Relaxed structures from a DFT study of these cases:
- butanal adsorbed on bare Co(0001)
- the reaction butanal → C4H7O* + H* (by C-H scission) on bare Co(0001)

They can include metastable forms and reference structures, such as a clean host or a free molecule. Learned potentials proposed many of the starting structures, and made any amorphous part.

A slab (C4Co64H8O, net moment 114.7 μB), relaxed in r2SCAN+rVV10 with the first 32 atoms held:
77
Lattice="9.8533 0 0 -4.9267 8.5332 0 0 0 27.5" pbc="T T F"
Co 0 1.422 6
Co 2.463 1.422 6
Co 4.927 1.422 6
Co 7.39 1.422 6
Co -1.232 3.556 6
Co 1.232 3.556 6
Co 3.695 3.556 6
Co 6.158 3.556 6
Co -2.463 5.689 6
Co 0 5.689 6
Co 2.463 5.689 6
Co 4.927 5.689 6
Co -3.695 7.822 6
Co -1.232 7.822 6
Co 1.232 7.822 6
Co 3.695 7.822 6
Co 1.232 0.711 8.001
Co 3.695 0.711 8.001
Co 6.158 0.711 8.001
Co 8.622 0.711 8.001
Co 0 2.844 8.001
Co 2.463 2.844 8.001
Co 4.927 2.844 8.001
Co 7.39 2.844 8.001
Co -1.232 4.978 8.001
Co 1.232 4.978 8.001
Co 3.695 4.978 8.001
Co 6.158 4.978 8.001
Co -2.463 7.111 8.001
Co 0 7.111 8.001
Co 2.463 7.111 8.001
Co 4.927 7.111 8.001
Co -1.237 3.557 10.047
Co 1.233 3.557 10.047
Co -2.47 5.692 10.049
Co 2.463 5.69 10.049
Co 1.229 7.827 10.046
Co -0.009 1.418 10.102
Co 2.443 1.415 10.076
Co 4.922 1.429 10.057
Co 7.395 1.42 10.052
Co 3.695 3.556 10.055
Co 6.154 3.557 10.055
Co -0.002 5.691 10.061
Co 4.923 5.701 10.053
Co -3.707 7.826 10.106
Co -1.235 7.831 10.054
Co 3.692 7.825 10.105
Co 3.704 0.72 11.986
Co 6.172 0.714 11.967
Co 7.39 2.837 11.974
Co -0.005 2.901 11.961
Co 2.463 2.856 11.982
Co 4.933 2.854 11.983
Co -1.237 4.976 11.98
Co 1.234 4.979 11.981
Co 3.695 4.986 11.974
Co 6.149 4.981 11.972
Co -2.425 7.083 11.969
Co 0.004 7.113 11.973
Co 2.424 7.092 11.968
Co 1.283 0.749 12.119
Co 8.62 0.736 12.086
Co 4.93 7.091 12.075
O 4.934 8.517 13.518
C 1.091 0.578 14.097
H 3.814 0.729 14.241
H -2.741 7.287 14.291
H 0.854 1.539 14.561
C -2.896 8.224 14.854
H -0.388 7.058 15.147
C 3.368 0.339 15.174
H 3.214 1.219 15.809
H -3.391 7.925 15.792
C -0.58 7.903 15.815
H 0.376 8.386 16.023
H -0.972 7.505 16.755

A slab (C4Co64H8O, net moment 114.7 μB), relaxed in r2SCAN+rVV10 with the first 32 atoms held:
77
Lattice="9.8533 0 0 -4.9267 8.5332 0 0 0 27.5" pbc="T T F"
Co 0 1.422 6
Co 2.463 1.422 6
Co 4.927 1.422 6
Co 7.39 1.422 6
Co -1.232 3.556 6
Co 1.232 3.556 6
Co 3.695 3.556 6
Co 6.158 3.556 6
Co -2.463 5.689 6
Co 0 5.689 6
Co 2.463 5.689 6
Co 4.927 5.689 6
Co -3.695 7.822 6
Co -1.232 7.822 6
Co 1.232 7.822 6
Co 3.695 7.822 6
Co 1.232 0.711 8.001
Co 3.695 0.711 8.001
Co 6.158 0.711 8.001
Co 8.622 0.711 8.001
Co 0 2.844 8.001
Co 2.463 2.844 8.001
Co 4.927 2.844 8.001
Co 7.39 2.844 8.001
Co -1.232 4.978 8.001
Co 1.232 4.978 8.001
Co 3.695 4.978 8.001
Co 6.158 4.978 8.001
Co -2.463 7.111 8.001
Co 0 7.111 8.001
Co 2.463 7.111 8.001
Co 4.927 7.111 8.001
Co 2.459 1.428 10.048
Co 4.922 1.43 10.047
Co -0.003 5.688 10.049
Co -3.701 7.824 10.045
Co 1.229 7.823 10.047
Co -0.006 1.424 10.105
Co 7.395 1.422 10.102
Co 6.171 3.549 10.073
Co -1.232 3.55 10.106
Co 1.219 3.553 10.054
Co 3.69 3.563 10.055
Co -2.472 5.687 10.054
Co 2.461 5.692 10.055
Co 4.92 5.689 10.057
Co -1.236 7.825 10.062
Co 3.691 7.836 10.055
Co 1.266 0.69 11.965
Co 3.691 0.717 11.98
Co 6.11 0.683 11.962
Co 2.455 2.845 11.973
Co 4.915 2.843 11.979
Co -1.229 5.03 11.971
Co 1.232 4.975 11.972
Co 3.681 4.984 11.982
Co 6.143 4.985 11.986
Co -2.47 7.119 11.973
Co 0.002 7.112 11.981
Co 2.467 7.121 11.977
Co 4.915 7.127 11.969
Co 8.598 0.705 12.09
Co 0.017 2.861 12.071
Co 7.327 2.876 12.117
O -1.216 2.161 13.517
C 7.583 2.812 14.093
H -1.242 4.679 14.267
H 6.07 5.066 14.257
H 6.87 2.132 14.565
C -1.965 4.072 14.842
H -2.237 6.835 15.083
C 6.658 4.901 15.178
H -1.441 3.8 15.772
H 5.999 4.333 15.843
C -2.842 6.249 15.783
H -3.739 6.827 16.009
H -2.269 6.134 16.706

A slab (C4Co64H8O, net moment 114.6 μB), relaxed in r2SCAN+rVV10 with the first 32 atoms held:
77
Lattice="9.8533 0 0 -4.9267 8.5332 0 0 0 27.5" pbc="T T F"
Co 0 1.422 6
Co 2.463 1.422 6
Co 4.927 1.422 6
Co 7.39 1.422 6
Co -1.232 3.556 6
Co 1.232 3.556 6
Co 3.695 3.556 6
Co 6.158 3.556 6
Co -2.463 5.689 6
Co 0 5.689 6
Co 2.463 5.689 6
Co 4.927 5.689 6
Co -3.695 7.822 6
Co -1.232 7.822 6
Co 1.232 7.822 6
Co 3.695 7.822 6
Co 1.232 0.711 8.001
Co 3.695 0.711 8.001
Co 6.158 0.711 8.001
Co 8.622 0.711 8.001
Co 0 2.844 8.001
Co 2.463 2.844 8.001
Co 4.927 2.844 8.001
Co 7.39 2.844 8.001
Co -1.232 4.978 8.001
Co 1.232 4.978 8.001
Co 3.695 4.978 8.001
Co 6.158 4.978 8.001
Co -2.463 7.111 8.001
Co 0 7.111 8.001
Co 2.463 7.111 8.001
Co 4.927 7.111 8.001
Co 3.686 7.821 10.049
Co 0.014 1.415 10.088
Co 2.444 1.416 10.086
Co 4.921 1.427 10.056
Co 7.383 1.428 10.053
Co -1.24 3.555 10.052
Co 1.227 3.562 10.057
Co 3.691 3.556 10.056
Co 6.152 3.557 10.07
Co -2.472 5.689 10.052
Co -0.005 5.689 10.062
Co 2.457 5.69 10.063
Co 4.923 5.691 10.056
Co -3.698 7.846 10.093
Co -1.231 7.822 10.053
Co 1.227 7.824 10.062
Co 3.704 0.712 11.973
Co 6.152 0.712 11.989
Co 8.59 0.718 11.96
Co 4.918 2.844 11.992
Co 7.385 2.848 11.993
Co -0.015 2.859 11.97
Co 2.463 2.853 11.978
Co -1.234 4.977 11.981
Co 1.228 4.979 11.989
Co 3.687 4.975 11.985
Co 6.154 4.974 11.989
Co -2.453 7.094 11.966
Co 0.001 7.111 11.985
Co 2.458 7.112 11.986
Co 4.909 7.095 11.966
Co 1.223 0.713 12.151
O 1.12 0.374 14.161
H 9.099 0.987 14.586
H 6.194 6.302 14.655
C 0.148 0.433 14.908
C 6.156 6.102 15.73
H 5.234 5.546 15.926
H -2.854 5.451 15.965
C 5.042 8.32 16.243
H 4.077 7.799 16.313
H -2.707 7.921 16.334
C -3.641 7.392 16.54
H 0.037 0.604 16.976
H -3.646 7.161 17.609

A slab (C4Co64H8O, net moment 114.7 μB), relaxed in r2SCAN+rVV10 with the first 32 atoms held:
77
Lattice="9.8533 0 0 -4.9267 8.5332 0 0 0 27.5" pbc="T T F"
Co 0 1.422 6
Co 2.463 1.422 6
Co 4.927 1.422 6
Co 7.39 1.422 6
Co -1.232 3.556 6
Co 1.232 3.556 6
Co 3.695 3.556 6
Co 6.158 3.556 6
Co -2.463 5.689 6
Co 0 5.689 6
Co 2.463 5.689 6
Co 4.927 5.689 6
Co -3.695 7.822 6
Co -1.232 7.822 6
Co 1.232 7.822 6
Co 3.695 7.822 6
Co 1.232 0.711 8.001
Co 3.695 0.711 8.001
Co 6.158 0.711 8.001
Co 8.622 0.711 8.001
Co 0 2.844 8.001
Co 2.463 2.844 8.001
Co 4.927 2.844 8.001
Co 7.39 2.844 8.001
Co -1.232 4.978 8.001
Co 1.232 4.978 8.001
Co 3.695 4.978 8.001
Co 6.158 4.978 8.001
Co -2.463 7.111 8.001
Co 0 7.111 8.001
Co 2.463 7.111 8.001
Co 4.927 7.111 8.001
Co 7.381 1.424 10.049
Co -0.004 1.423 10.053
Co 2.46 1.428 10.055
Co 4.92 1.422 10.054
Co -1.236 3.555 10.055
Co 1.226 3.557 10.059
Co 3.69 3.573 10.071
Co 6.15 3.563 10.059
Co -2.473 5.692 10.062
Co -0.007 5.692 10.054
Co 2.464 5.691 10.089
Co 4.923 5.696 10.107
Co -3.709 7.818 10.066
Co -1.238 7.827 10.052
Co 1.236 7.819 10.064
Co 3.692 7.814 10.086
Co 1.229 0.71 11.974
Co 3.69 0.714 11.98
Co 6.16 0.713 11.976
Co 8.621 0.728 11.965
Co -0.003 2.844 11.978
Co 2.468 2.842 11.982
Co 4.924 2.83 11.965
Co 7.388 2.842 11.975
Co 6.185 4.949 12.015
Co -1.235 4.975 11.974
Co 1.201 4.958 11.988
Co -2.45 7.118 11.977
Co -0.018 7.111 11.974
Co 2.432 7.119 12.045
Co 3.664 4.978 12.087
Co 4.941 7.146 12.072
O 4.483 5.969 13.661
C 3.13 5.996 13.789
H 2.722 7.069 13.826
H 2.776 3.216 14.224
H 1.429 5.25 14.817
C 2.519 5.227 14.94
C 3.001 3.798 15.135
H 4.091 3.784 15.234
H 2.74 5.8 15.853
H 1.248 3.092 16.19
C 2.333 3.124 16.323
H 2.686 2.099 16.44
H 2.542 3.661 17.252

A slab (C4Co64H8O, net moment 114.6 μB), relaxed in r2SCAN+rVV10 with the first 32 atoms held:
77
Lattice="9.8533 0 0 -4.9267 8.5332 0 0 0 27.5" pbc="T T F"
Co 0 1.422 6
Co 2.463 1.422 6
Co 4.927 1.422 6
Co 7.39 1.422 6
Co -1.232 3.556 6
Co 1.232 3.556 6
Co 3.695 3.556 6
Co 6.158 3.556 6
Co -2.463 5.689 6
Co 0 5.689 6
Co 2.463 5.689 6
Co 4.927 5.689 6
Co -3.695 7.822 6
Co -1.232 7.822 6
Co 1.232 7.822 6
Co 3.695 7.822 6
Co 1.232 0.711 8.001
Co 3.695 0.711 8.001
Co 6.158 0.711 8.001
Co 8.622 0.711 8.001
Co 0 2.844 8.001
Co 2.463 2.844 8.001
Co 4.927 2.844 8.001
Co 7.39 2.844 8.001
Co -1.232 4.978 8.001
Co 1.232 4.978 8.001
Co 3.695 4.978 8.001
Co 6.158 4.978 8.001
Co -2.463 7.111 8.001
Co 0 7.111 8.001
Co 2.463 7.111 8.001
Co 4.927 7.111 8.001
Co -0.008 1.421 10.05
Co 2.458 1.43 10.053
Co 4.924 1.422 10.052
Co 7.384 1.423 10.068
Co -1.241 3.558 10.053
Co 1.226 3.558 10.06
Co 3.69 3.558 10.06
Co 6.156 3.559 10.055
Co -2.468 5.716 10.101
Co -0.002 5.689 10.054
Co 2.458 5.692 10.061
Co 4.918 5.689 10.053
Co -3.681 7.814 10.094
Co -1.254 7.815 10.087
Co 1.226 7.826 10.055
Co 3.691 7.826 10.055
Co 1.218 0.728 11.97
Co 3.697 0.72 11.969
Co 6.151 0.712 11.99
Co 8.617 0.714 11.989
Co -0.005 2.845 11.977
Co 2.46 2.85 11.982
Co 4.921 2.843 11.981
Co 7.386 2.842 11.989
Co -1.222 4.962 11.972
Co 1.23 4.978 11.985
Co 3.687 4.979 11.983
Co 6.141 4.96 11.974
Co 0.01 7.112 11.97
Co 2.457 7.113 11.985
Co 4.905 7.112 11.971
Co -2.466 7.116 12.182
O -2.599 6.822 14.169
H 3.606 0.539 14.444
H 1.183 1.112 14.562
H 2.876 2.965 14.713
C -2.39 7.418 15.222
C 3.018 0.278 15.335
C 1.812 1.232 15.455
C 2.261 2.679 15.574
H 1.402 3.352 15.6
H 3.651 0.379 16.222
H -2.634 6.883 16.156
H 1.195 0.946 16.313
H 2.856 2.837 16.477

A slab (C4Co64H8O, net moment 114.6 μB), relaxed in r2SCAN+rVV10 with the first 32 atoms held:
77
Lattice="9.8533 0 0 -4.9267 8.5332 0 0 0 27.5" pbc="T T F"
Co 0 1.422 6
Co 2.463 1.422 6
Co 4.927 1.422 6
Co 7.39 1.422 6
Co -1.232 3.556 6
Co 1.232 3.556 6
Co 3.695 3.556 6
Co 6.158 3.556 6
Co -2.463 5.689 6
Co 0 5.689 6
Co 2.463 5.689 6
Co 4.927 5.689 6
Co -3.695 7.822 6
Co -1.232 7.822 6
Co 1.232 7.822 6
Co 3.695 7.822 6
Co 1.232 0.711 8.001
Co 3.695 0.711 8.001
Co 6.158 0.711 8.001
Co 8.622 0.711 8.001
Co 0 2.844 8.001
Co 2.463 2.844 8.001
Co 4.927 2.844 8.001
Co 7.39 2.844 8.001
Co -1.232 4.978 8.001
Co 1.232 4.978 8.001
Co 3.695 4.978 8.001
Co 6.158 4.978 8.001
Co -2.463 7.111 8.001
Co 0 7.111 8.001
Co 2.463 7.111 8.001
Co 4.927 7.111 8.001
Co -1.241 3.558 10.048
Co -0.007 5.688 10.05
Co 0.009 1.416 10.072
Co 2.46 1.425 10.11
Co 4.912 1.421 10.068
Co 7.384 1.425 10.052
Co 1.235 3.549 10.068
Co 3.68 3.55 10.073
Co 6.151 3.557 10.057
Co -2.471 5.692 10.054
Co 2.457 5.692 10.056
Co 4.921 5.689 10.051
Co -3.698 7.84 10.083
Co -1.241 7.831 10.07
Co 1.227 7.822 10.055
Co 3.683 7.82 10.057
Co 6.159 0.709 11.975
Co 8.613 0.71 11.975
Co 7.386 2.838 11.982
Co -0.036 2.866 11.962
Co 4.952 2.864 11.974
Co -1.229 4.98 11.978
Co 1.225 4.982 11.973
Co 3.689 4.983 11.977
Co 6.145 4.981 11.979
Co -2.464 7.079 11.98
Co 0.005 7.106 11.969
Co 2.455 7.108 11.985
Co 4.909 7.111 11.975
Co 1.171 0.684 12.11
Co 3.738 0.683 12.053
Co 2.451 2.892 12.072
O 2.53 1.437 13.478
C 1.493 0.769 14.07
H -2.446 7.404 14.23
H 0.783 1.445 14.554
C -3.071 8.074 14.846
H -3.985 7.521 15.083
H 3.525 0.45 15.847
C -2.29 8.408 16.123
H -1.259 6.509 16.252
H 2.024 0.522 16.76
C -1.891 7.146 16.875
H -2.77 6.564 17.161
H -1.335 7.386 17.783

A slab (C4Co64H8O, net moment 114.3 μB), relaxed in r2SCAN+rVV10 with the first 32 atoms held:
77
Lattice="9.8533 0 0 -4.9267 8.5332 0 0 0 27.5" pbc="T T F"
Co 0 1.422 6
Co 2.463 1.422 6
Co 4.927 1.422 6
Co 7.39 1.422 6
Co -1.232 3.556 6
Co 1.232 3.556 6
Co 3.695 3.556 6
Co 6.158 3.556 6
Co -2.463 5.689 6
Co 0 5.689 6
Co 2.463 5.689 6
Co 4.927 5.689 6
Co -3.695 7.822 6
Co -1.232 7.822 6
Co 1.232 7.822 6
Co 3.695 7.822 6
Co 1.232 0.711 8.001
Co 3.695 0.711 8.001
Co 6.158 0.711 8.001
Co 8.622 0.711 8.001
Co 0 2.844 8.001
Co 2.463 2.844 8.001
Co 4.927 2.844 8.001
Co 7.39 2.844 8.001
Co -1.232 4.978 8.001
Co 1.232 4.978 8.001
Co 3.695 4.978 8.001
Co 6.158 4.978 8.001
Co -2.463 7.111 8.001
Co 0 7.111 8.001
Co 2.463 7.111 8.001
Co 4.927 7.111 8.001
Co 7.387 1.424 10.046
Co 1.226 3.549 10.044
Co 3.695 3.549 10.049
Co 2.46 5.687 10.05
Co 0.008 1.422 10.056
Co 2.458 1.431 10.128
Co 4.913 1.419 10.069
Co -1.239 3.557 10.071
Co 6.153 3.556 10.074
Co -2.466 5.691 10.056
Co -0.012 5.686 10.055
Co 4.933 5.685 10.051
Co -3.694 7.838 10.081
Co -1.238 7.839 10.085
Co 1.228 7.818 10.052
Co 3.695 7.818 10.054
Co 6.15 0.705 11.971
Co 8.627 0.715 11.968
Co 0.004 2.849 11.971
Co 7.389 2.814 11.981
Co 4.93 2.852 11.984
Co -1.221 4.965 12.027
Co 1.227 4.977 11.965
Co 3.697 4.988 11.956
Co 6.148 4.97 12.022
Co -2.459 7.079 12.003
Co 0.018 7.104 11.968
Co 2.459 7.108 11.979
Co 4.904 7.104 11.969
Co 1.202 0.664 12.086
Co 3.702 0.678 12.101
Co 2.457 2.917 12.052
H -2.465 5.673 13.043
O 2.409 0.784 13.743
C 2.746 2.035 13.658
H 5.249 2.948 14.38
H 4.919 0.456 14.674
C 3.176 2.706 14.938
H 2.934 3.768 14.861
C 4.674 2.545 15.232
C 5.108 1.119 15.525
H 6.177 1.077 15.737
H 2.589 2.263 15.751
H 4.914 3.195 16.078
H 4.569 0.712 16.384
